Relaxed structures: Hf4Pt4Zn3Cd

Biaxial strain was applied to Hf4Pt4Zn3Cd in the (010) plane. Positive strain is tensile. Indices refer to the conventional cell of the ordered crystal (P-1). The atoms and the rest of the lattice relaxed, so that the only stress is the imposed one.

Hf4Pt4Zn3Cd (P-1), -1.2% biaxial strain in the (010) plane, relaxed in r2SCAN (VASP):
{"group": "P-1", "cell": {"a": 4.905, "b": 6.833, "c": 6.967, "alpha": 100.84, "beta": 108.03, "gamma": 104.39}, "sites": [["Cd", "1a", 0, 0, 0], ["Hf", "2i", 0.3967, 0.7243, 0.969], ["Hf", "2i", 0.4043, 0.2303, 0.4757], ["Pt", "2i", 0.2321, 0.4436, 0.18], ["Pt", "2i", 0.2321, 0.9371, 0.6739], ["Zn", "1g", 0, 0.5, 0.5], ["Zn", "2i", 0.0143, 0.2587, 0.7451]]}

Hf4Pt4Zn3Cd (P-1), -1.2% biaxial strain in the (010) plane, relaxed in PBEsol (GPAW):
{"group": "P-1", "cell": {"a": 4.894, "b": 6.791, "c": 6.924, "alpha": 100.91, "beta": 107.83, "gamma": 104.42}, "sites": [["Cd", "1a", 0, 0, 0], ["Hf", "2i", 0.3982, 0.7249, 0.9702], ["Hf", "2i", 0.4055, 0.2302, 0.4758], ["Pt", "2i", 0.2281, 0.9361, 0.6733], ["Pt", "2i", 0.2285, 0.442, 0.1793], ["Zn", "1g", 0, 0.5, 0.5], ["Zn", "2i", 0.0143, 0.2585, 0.7456]]}

Hf4Pt4Zn3Cd (P-1), +1.2% biaxial strain in the (010) plane, relaxed in r2SCAN (VASP):
{"group": "P-1", "cell": {"a": 5.024, "b": 6.865, "c": 6.999, "alpha": 101.26, "beta": 104.39, "gamma": 108.52}, "sites": [["Cd", "1a", 0, 0, 0], ["Hf", "2i", 0.3986, 0.968, 0.7257], ["Hf", "2i", 0.4069, 0.4764, 0.2322], ["Pt", "2i", 0.2287, 0.1766, 0.4426], ["Pt", "2i", 0.2325, 0.6717, 0.9381], ["Zn", "1g", 0, 0.5, 0.5], ["Zn", "2i", 0.0155, 0.746, 0.26]]}

Hf4Pt4Zn3Cd (P-1), +1.2% biaxial strain in the (010) plane, relaxed in PBEsol (GPAW):
{"group": "P-1", "cell": {"a": 5.013, "b": 6.82, "c": 6.956, "alpha": 101.29, "beta": 104.42, "gamma": 108.33}, "sites": [["Cd", "1a", 0, 0, 0], ["Hf", "2i", 0.3999, 0.9692, 0.726], ["Hf", "2i", 0.4075, 0.4763, 0.2316], ["Pt", "2i", 0.225, 0.176, 0.4411], ["Pt", "2i", 0.2282, 0.6712, 0.9371], ["Zn", "1g", 0, 0.5, 0.5], ["Zn", "2i", 0.015, 0.7466, 0.2599]]}

Hf4Pt4Zn3Cd (P-1), +2.4% biaxial strain in the (010) plane, relaxed in r2SCAN (VASP):
{"group": "P-1", "cell": {"a": 5.084, "b": 6.819, "c": 7.082, "alpha": 101.41, "beta": 104.39, "gamma": 108.73}, "sites": [["Cd", "1a", 0, 0, 0], ["Hf", "2i", 0.3995, 0.9677, 0.7264], ["Hf", "2i", 0.4087, 0.4771, 0.2331], ["Pt", "2i", 0.2276, 0.1757, 0.442], ["Pt", "2i", 0.2333, 0.6711, 0.9388], ["Zn", "1g", 0, 0.5, 0.5], ["Zn", "2i", 0.0176, 0.7463, 0.2618]]}

Hf4Pt4Zn3Cd (P-1), +2.4% biaxial strain in the (010) plane, relaxed in PBEsol (GPAW):
{"group": "P-1", "cell": {"a": 5.073, "b": 6.774, "c": 7.039, "alpha": 101.45, "beta": 104.42, "gamma": 108.56}, "sites": [["Cd", "1a", 0, 0, 0], ["Hf", "2i", 0.4007, 0.9689, 0.7262], ["Hf", "2i", 0.4087, 0.4769, 0.2322], ["Pt", "2i", 0.2239, 0.1754, 0.4407], ["Pt", "2i", 0.2291, 0.671, 0.9376], ["Zn", "1g", 0, 0.5, 0.5], ["Zn", "2i", 0.0155, 0.7469, 0.2606]]}

Hf4Pt4Zn3Cd (P-1), +2.4% biaxial strain in the (010) plane, other dimensions held, relaxed in r2SCAN (VASP):
{"group": "P-1", "cell": {"a": 5.083, "b": 6.943, "c": 7.082, "alpha": 101.29, "beta": 104.39, "gamma": 108.66}, "sites": [["Cd", "1a", 0, 0, 0], ["Hf", "2i", 0.3984, 0.9677, 0.726], ["Hf", "2i", 0.4082, 0.4768, 0.2324], ["Pt", "2i", 0.2302, 0.1767, 0.4429], ["Pt", "2i", 0.2337, 0.6717, 0.9384], ["Zn", "1g", 0, 0.5, 0.5], ["Zn", "2i", 0.0181, 0.7459, 0.2613]]}

Hf4Pt4Zn3Cd (P-1), +2.4% biaxial strain in the (010) plane, other dimensions held, relaxed in PBEsol (GPAW):
{"group": "P-1", "cell": {"a": 5.073, "b": 6.9, "c": 7.039, "alpha": 101.34, "beta": 104.42, "gamma": 108.48}, "sites": [["Cd", "1a", 0, 0, 0], ["Hf", "2i", 0.3998, 0.9689, 0.7261], ["Hf", "2i", 0.408, 0.4765, 0.2319], ["Pt", "2i", 0.2262, 0.1759, 0.4415], ["Pt", "2i", 0.2295, 0.6714, 0.9374], ["Zn", "1g", 0, 0.5, 0.5], ["Zn", "2i", 0.015, 0.7464, 0.26]]}
